Relaxed structures from a DFT study of these cases:
- the reaction O-H* + MoF6 → O-MoF5* + HF (with that O pulled off the surface in the product's settled form) on amorphous TiO2 with 4.1 OH per nm²
- the reaction MoF6 → MoF5* + F* on amorphous TiO2 with 4.1 OH per nm²
- MoF6 adsorbed on amorphous TiO2 with 4.1 OH per nm²

They can include metastable forms and reference structures, such as a clean host or a free molecule. Learned potentials proposed many of the starting structures, and made any amorphous part.

A slab (F6H6MoO75Ti36), relaxed in r2SCAN+rVV10 with the first 47 atoms held:
124
Lattice="13 0 0 -6.5 11.2583 0 0 0 30" pbc="T T F"
O 7.145 3.862 6
O -3.152 5.491 6.403
O 4.19 3.112 6.476
O 3.922 0.177 6.751
Ti 8.773 4.061 6.781
O -2.293 8.465 6.923
O 9.6 2.466 7.042
Ti 5.65 3.967 7.07
Ti -2.344 6.75 7.476
Ti 3.905 1.723 7.724
O 5.365 5.664 7.66
Ti -2.189 10.043 7.885
O -0.652 6.258 7.987
Ti 9.406 1.253 8.396
O 8.118 4.448 8.43
O 4.618 8.38 8.356
O 4.009 11.092 8.418
O 5.609 2.754 8.466
O 7.615 0.843 8.588
O 2.293 1.978 8.579
O -0.467 9.516 8.633
O -3.709 9.711 8.83
Ti 5.281 6.845 9.042
O 4.681 0.531 9.054
O -3.212 6.684 9.059
O 7.301 7.459 9.077
O 1.489 4.777 9.332
O 6.505 10.214 9.358
Ti 4.756 9.804 9.48
Ti 6.247 1.338 9.596
Ti 8.244 5.801 9.605
Ti 0.102 5.889 9.558
Ti -5.104 9.102 9.731
O 9.808 2.031 9.946
O 3.756 6.204 9.909
Ti 1.299 1.832 10.098
Ti 0.307 9.35 10.187
O 2.165 9.78 10.227
O -0.526 1.768 10.281
O 6.402 5.481 10.282
O 0.693 7.411 10.531
Ti 2.87 4.807 10.566
O -1.097 5.112 10.661
O 4.293 3.589 10.766
O 5.373 8.192 10.752
O -0.17 11.157 10.923
O 1.778 0.325 10.963
O 6.786 2.57 11.059
Ti 10.992 1.445 11.205
O 8.923 5.07 11.162
O 1.807 3.082 11.337
O -1.374 8.959 11.286
O 4.391 10.738 11.269
Ti 5.802 4.252 11.442
O -4.361 8.729 11.423
Ti -2.448 4.981 11.87
Ti 2.675 10.155 11.946
O 8.766 0.729 12.146
O 1.971 5.524 12.084
O 10.709 3.083 12.153
Ti 1.56 7.315 12.263
O 3.149 8.163 12.345
Ti -2.82 8.549 12.338
O 4.702 5.597 12.367
Ti 5.085 7.516 12.366
O 0.945 9.347 12.422
O -2.414 6.755 12.628
Ti -0.736 10.396 12.641
Ti 2.173 0.086 12.728
Ti 7.429 1.828 12.674
O -2.686 10.574 12.751
O 6.816 7.036 12.928
O 11.93 1.206 13.085
Ti 1.847 3.391 13.21
O 6.272 3.813 13.305
O 6.261 0.711 13.483
O 5.463 9.004 13.476
O 2.159 1.644 13.586
O -5.557 10.339 13.615
Ti -1.472 3.029 13.893
O 0.24 3.715 13.932
O -2.286 4.741 13.858
O 0.655 6.899 13.884
Ti 5.451 10.834 13.927
H 0.358 5.979 13.98
Ti 7.318 8.371 13.999
O -1.122 9.129 13.996
O 3.522 10.565 14.03
O 8.352 2.558 14.127
O -3.768 8.159 14.087
O 3.186 4.06 14.227
Ti 4.723 4.965 14.193
Ti -3.067 6.411 14.538
O 8.354 5.566 14.589
O 4.374 6.708 14.651
Ti 7.4 4.097 15.002
H 7.117 0.371 15.051
Ti -0.178 8.248 15.246
F -1.278 6.6 15.344
O 1.487 8.957 15.307
O 10.79 2.408 15.388
O 7.882 0.369 15.653
O 5.815 4.627 15.652
O 6.745 8.064 15.676
Ti 2.793 10.126 15.658
O 5.836 11.16 15.661
Ti 9.068 1.909 15.822
Ti 5.033 7.566 16.155
H 6.346 10.522 16.179
O 4.033 9.037 16.42
O 8.19 3.281 16.498
O -3.442 6.802 16.469
O -0.799 8.741 16.825
O 9.855 0.404 16.865
H 10.821 0.425 16.952
O 4.916 6.596 17.642
H -1.31 8.41 17.581
F 7.574 5.741 17.771
H 5.56 5.911 17.868
Mo 9.147 6.663 18.179
F 8.211 8.257 18.235
F -2.894 5.088 18.332
F -2.336 7.621 18.75
F 8.69 6.404 19.97

A slab (F5H5MoO75Ti36), relaxed in r2SCAN+rVV10 with the first 47 atoms held:
122
Lattice="13 0 0 -6.5 11.2583 0 0 0 30" pbc="T T F"
O 7.145 3.862 6
O -3.152 5.491 6.403
O 4.19 3.112 6.476
O 3.922 0.177 6.751
Ti 8.773 4.061 6.781
O -2.293 8.465 6.923
O 9.6 2.466 7.042
Ti 5.65 3.967 7.07
Ti -2.344 6.75 7.476
Ti 3.905 1.723 7.724
O 5.365 5.664 7.66
Ti -2.189 10.043 7.885
O -0.652 6.258 7.987
Ti 9.406 1.253 8.396
O 8.118 4.448 8.43
O 4.618 8.38 8.356
O 4.009 11.092 8.418
O 5.609 2.754 8.466
O 7.615 0.843 8.588
O 2.293 1.978 8.579
O -0.467 9.516 8.633
O -3.709 9.711 8.83
Ti 5.281 6.845 9.042
O 4.681 0.531 9.054
O -3.212 6.684 9.059
O 7.301 7.459 9.077
O 1.489 4.777 9.332
O 6.505 10.214 9.358
Ti 4.756 9.804 9.48
Ti 6.247 1.338 9.596
Ti 8.244 5.801 9.605
Ti 0.102 5.889 9.558
Ti -5.104 9.102 9.731
O 9.808 2.031 9.946
O 3.756 6.204 9.909
Ti 1.299 1.832 10.098
Ti 0.307 9.35 10.187
O 2.165 9.78 10.227
O -0.526 1.768 10.281
O 6.402 5.481 10.282
O 0.693 7.411 10.531
Ti 2.87 4.807 10.566
O -1.097 5.112 10.661
O 4.293 3.589 10.766
O 5.373 8.192 10.752
O -0.17 11.157 10.923
O 1.778 0.325 10.963
O 6.785 2.549 11.089
Ti 10.983 1.428 11.203
O 8.902 5.046 11.159
O -1.372 8.983 11.259
O 4.399 10.723 11.291
O 1.81 3.075 11.352
Ti 5.817 4.24 11.431
O -4.364 8.757 11.412
Ti -2.455 4.958 11.838
Ti 2.659 10.133 11.967
O 10.678 3.069 12.149
O 1.949 5.523 12.088
O 8.784 0.748 12.169
Ti 1.506 7.292 12.293
O 3.115 8.127 12.335
Ti -2.813 8.59 12.316
O 4.682 5.561 12.359
Ti 5.069 7.483 12.354
O 0.929 9.365 12.425
O -2.416 6.769 12.528
Ti -0.737 10.44 12.622
Ti 2.136 0.054 12.722
Ti 7.481 1.864 12.726
O -2.681 10.634 12.71
O 6.809 6.972 12.925
O 11.844 1.205 13.099
Ti 1.822 3.346 13.22
O 6.354 3.866 13.295
O 6.335 0.715 13.518
O 5.431 8.903 13.518
O -5.628 10.289 13.521
O 2.073 1.605 13.607
O -2.279 4.74 13.812
O 0.46 6.864 13.839
Ti -1.523 3.001 13.902
O 0.186 3.653 13.935
H 0.2 5.934 13.933
O -1.188 9.135 13.93
Ti 5.382 10.776 13.857
O -3.768 8.213 14.031
Ti 7.311 8.318 13.995
O 3.462 10.446 13.985
O 8.376 2.592 14.235
O 3.211 3.98 14.2
Ti 4.729 4.933 14.173
Ti -2.937 6.479 14.405
O 4.309 6.645 14.644
O 8.473 5.722 14.902
Ti 7.481 4.246 14.985
H 7.271 0.389 15.081
O 1.45 8.783 15.204
Ti -0.396 8.241 15.262
O 10.762 2.406 15.482
O -1.643 6.865 15.548
O 5.799 11.161 15.54
O 5.865 4.712 15.639
Ti 2.689 9.917 15.604
O 8.044 0.363 15.68
O 6.764 7.957 15.664
H 12.002 0.725 15.957
Ti 9.034 2.018 15.98
Ti 5.046 7.493 16.115
O 4.023 8.946 16.354
O 8.216 3.473 16.517
O -0.69 9.188 16.759
O 10.191 0.306 17.03
H -0.076 9.575 17.392
O 4.937 6.546 17.638
H 5.339 5.669 17.667
F 1.958 9.988 17.744
F 8.526 1.565 18.117
Mo 9.616 0.027 18.651
F 4.133 9.891 19.219
F 10.672 1.168 19.6
F 1.775 11.166 19.909

A slab (F5H5MoO75Ti36), relaxed in r2SCAN+rVV10 with the first 47 atoms held:
122
Lattice="13 0 0 -6.5 11.2583 0 0 0 30" pbc="T T F"
O 7.145 3.862 6
O -3.152 5.491 6.403
O 4.19 3.112 6.476
O 3.922 0.177 6.751
Ti 8.773 4.061 6.781
O -2.293 8.465 6.923
O 9.6 2.466 7.042
Ti 5.65 3.967 7.07
Ti -2.344 6.75 7.476
Ti 3.905 1.723 7.724
O 5.365 5.664 7.66
Ti -2.189 10.043 7.885
O -0.652 6.258 7.987
Ti 9.406 1.253 8.396
O 8.118 4.448 8.43
O 4.618 8.38 8.356
O 4.009 11.092 8.418
O 5.609 2.754 8.466
O 7.615 0.843 8.588
O 2.293 1.978 8.579
O -0.467 9.516 8.633
O -3.709 9.711 8.83
Ti 5.281 6.845 9.042
O 4.681 0.531 9.054
O -3.212 6.684 9.059
O 7.301 7.459 9.077
O 1.489 4.777 9.332
O 6.505 10.214 9.358
Ti 4.756 9.804 9.48
Ti 6.247 1.338 9.596
Ti 8.244 5.801 9.605
Ti 0.102 5.889 9.558
Ti -5.104 9.102 9.731
O 9.808 2.031 9.946
O 3.756 6.204 9.909
Ti 1.299 1.832 10.098
Ti 0.307 9.35 10.187
O 2.165 9.78 10.227
O -0.526 1.768 10.281
O 6.402 5.481 10.282
O 0.693 7.411 10.531
Ti 2.87 4.807 10.566
O -1.097 5.112 10.661
O 4.293 3.589 10.766
O 5.373 8.192 10.752
O -0.17 11.157 10.923
O 1.778 0.325 10.963
O 6.796 2.549 11.107
Ti 10.977 1.434 11.205
O 8.902 5.052 11.162
O -1.386 9 11.248
O 1.815 3.081 11.335
O 4.402 10.737 11.273
Ti 5.818 4.231 11.423
O -4.405 8.841 11.461
Ti -2.448 4.984 11.839
Ti 2.665 10.131 11.968
O 10.714 3.089 12.147
O 1.936 5.506 12.099
O 8.831 0.771 12.17
O 4.658 5.558 12.3
Ti 1.512 7.29 12.29
O 3.117 8.107 12.279
Ti -2.81 8.632 12.316
Ti 5.069 7.485 12.355
O 0.932 9.369 12.425
O -2.426 6.804 12.512
Ti -0.72 10.469 12.633
Ti 2.11 0.035 12.736
Ti 7.537 1.881 12.733
O -2.679 10.662 12.73
O 6.802 6.953 12.953
O 11.815 1.184 13.165
Ti 1.842 3.364 13.203
O 6.286 3.885 13.334
O 5.48 8.939 13.445
O 6.428 0.696 13.547
O 2.112 1.612 13.553
O -5.663 10.389 13.714
O -2.187 4.801 13.796
Ti -1.498 3.049 13.896
O 0.527 6.937 13.888
O -1.182 9.132 13.899
O 3.432 10.29 13.868
Ti 5.313 10.771 13.906
O 0.223 3.636 13.951
H 0.277 6.011 14.027
O -3.767 8.225 14.041
Ti 7.309 8.338 13.989
Ti 4.694 4.975 14.102
O 8.421 2.724 14.164
O 3.205 3.979 14.22
Ti -2.881 6.527 14.41
O 4.245 6.684 14.5
O 8.583 5.679 14.932
H 7.582 0.359 15.037
Ti 7.437 4.328 14.967
Ti -0.39 8.34 15.298
O 1.447 8.894 15.35
O 10.8 2.528 15.499
O 8.348 0.403 15.644
O 5.874 5.072 15.584
O -1.598 6.93 15.568
O 6.788 7.91 15.639
Ti 2.878 9.836 15.62
O 5.096 11.103 15.696
H 11.639 0.775 15.98
Ti 9.066 2.148 15.963
Ti 5.139 7.215 16.082
O 4.099 8.676 16.238
O 7.979 3.438 16.503
O -0.807 9.367 16.71
H -0.37 10.058 17.217
F 9.546 1.483 17.691
O 4.955 6.478 17.724
F 2.581 10.17 17.686
H 5.309 5.606 17.924
F 7.191 0.444 18.347
Mo 8.796 0.081 19.22
F 4.105 11.215 19.481
F 8.633 1.594 20.225
O 1.768 10.18 20.274

A slab (F6H6MoO75Ti36), relaxed in r2SCAN+rVV10 with the first 47 atoms held:
124
Lattice="13 0 0 -6.5 11.2583 0 0 0 30" pbc="T T F"
O 7.145 3.862 6
O -3.152 5.491 6.403
O 4.19 3.112 6.476
O 3.922 0.177 6.751
Ti 8.773 4.061 6.781
O -2.293 8.465 6.923
O 9.6 2.466 7.042
Ti 5.65 3.967 7.07
Ti -2.344 6.75 7.476
Ti 3.905 1.723 7.724
O 5.365 5.664 7.66
Ti -2.189 10.043 7.885
O -0.652 6.258 7.987
Ti 9.406 1.253 8.396
O 8.118 4.448 8.43
O 4.618 8.38 8.356
O 4.009 11.092 8.418
O 5.609 2.754 8.466
O 7.615 0.843 8.588
O 2.293 1.978 8.579
O -0.467 9.516 8.633
O -3.709 9.711 8.83
Ti 5.281 6.845 9.042
O 4.681 0.531 9.054
O -3.212 6.684 9.059
O 7.301 7.459 9.077
O 1.489 4.777 9.332
O 6.505 10.214 9.358
Ti 4.756 9.804 9.48
Ti 6.247 1.338 9.596
Ti 8.244 5.801 9.605
Ti 0.102 5.889 9.558
Ti -5.104 9.102 9.731
O 9.808 2.031 9.946
O 3.756 6.204 9.909
Ti 1.299 1.832 10.098
Ti 0.307 9.35 10.187
O 2.165 9.78 10.227
O -0.526 1.768 10.281
O 6.402 5.481 10.282
O 0.693 7.411 10.531
Ti 2.87 4.807 10.566
O -1.097 5.112 10.661
O 4.293 3.589 10.766
O 5.373 8.192 10.752
O -0.17 11.157 10.923
O 1.778 0.325 10.963
O 6.78 2.566 11.061
Ti 10.991 1.421 11.204
O 8.9 5.037 11.154
O 1.81 3.082 11.345
O -1.399 8.985 11.25
O 4.371 10.721 11.278
Ti 5.809 4.26 11.442
O -4.393 8.77 11.434
Ti -2.454 4.948 11.836
Ti 2.655 10.13 11.961
O 10.7 3.058 12.145
O 1.978 5.534 12.095
O 8.758 0.717 12.153
Ti 1.517 7.299 12.285
Ti -2.835 8.573 12.322
O 4.714 5.595 12.371
Ti 5.089 7.519 12.377
O 3.119 8.15 12.369
O 0.908 9.355 12.402
O -2.454 6.763 12.525
Ti -0.763 10.443 12.587
Ti 2.135 0.073 12.739
Ti 7.454 1.85 12.673
O -2.691 10.608 12.74
O 6.812 7.036 12.973
O 11.887 1.176 13.095
Ti 1.889 3.373 13.218
O 6.362 3.876 13.304
O 6.264 0.733 13.468
O 5.431 9.012 13.484
O 2.159 1.632 13.6
O -5.573 10.347 13.651
O -2.191 4.76 13.785
O 0.428 6.831 13.798
Ti -1.434 2.99 13.868
O 0.274 3.685 13.933
H 0.176 5.896 13.892
O -1.175 9.099 13.916
Ti 7.335 8.405 14.015
Ti 5.288 10.807 13.998
O 8.39 2.566 14.122
O -3.769 8.174 14.06
O 3.279 4.018 14.203
Ti 4.808 4.938 14.193
O 3.432 10.575 14.16
Ti -2.922 6.435 14.432
O 4.422 6.673 14.667
H 7.074 0.389 14.963
O 8.543 5.6 14.995
Ti 7.521 4.131 15.057
O 1.436 8.771 15.148
Ti -0.335 8.205 15.169
O 10.801 2.428 15.372
O -1.611 6.882 15.552
O 7.734 0.348 15.685
O 5.909 4.633 15.676
O 6.771 8.111 15.695
O 5.794 11.166 15.705
Ti 9.1 1.843 15.788
Ti 2.61 9.943 15.831
Ti 5.075 7.532 16.152
H 6.439 10.607 16.157
O 4.011 8.958 16.396
O 8.218 3.181 16.527
F -0.673 9.292 16.663
O 9.836 0.383 16.828
H 10.81 0.354 16.833
H 6.919 0.266 16.991
O 5.046 6.539 17.637
F 1.64 9.68 17.576
H 5.405 5.643 17.654
O 6.461 0.167 17.902
F 0.191 8.024 18.671
F -1.832 9.394 18.766
Mo -0.051 9.853 18.777
F 1.367 9.793 19.941
F -0.696 10.731 20.262
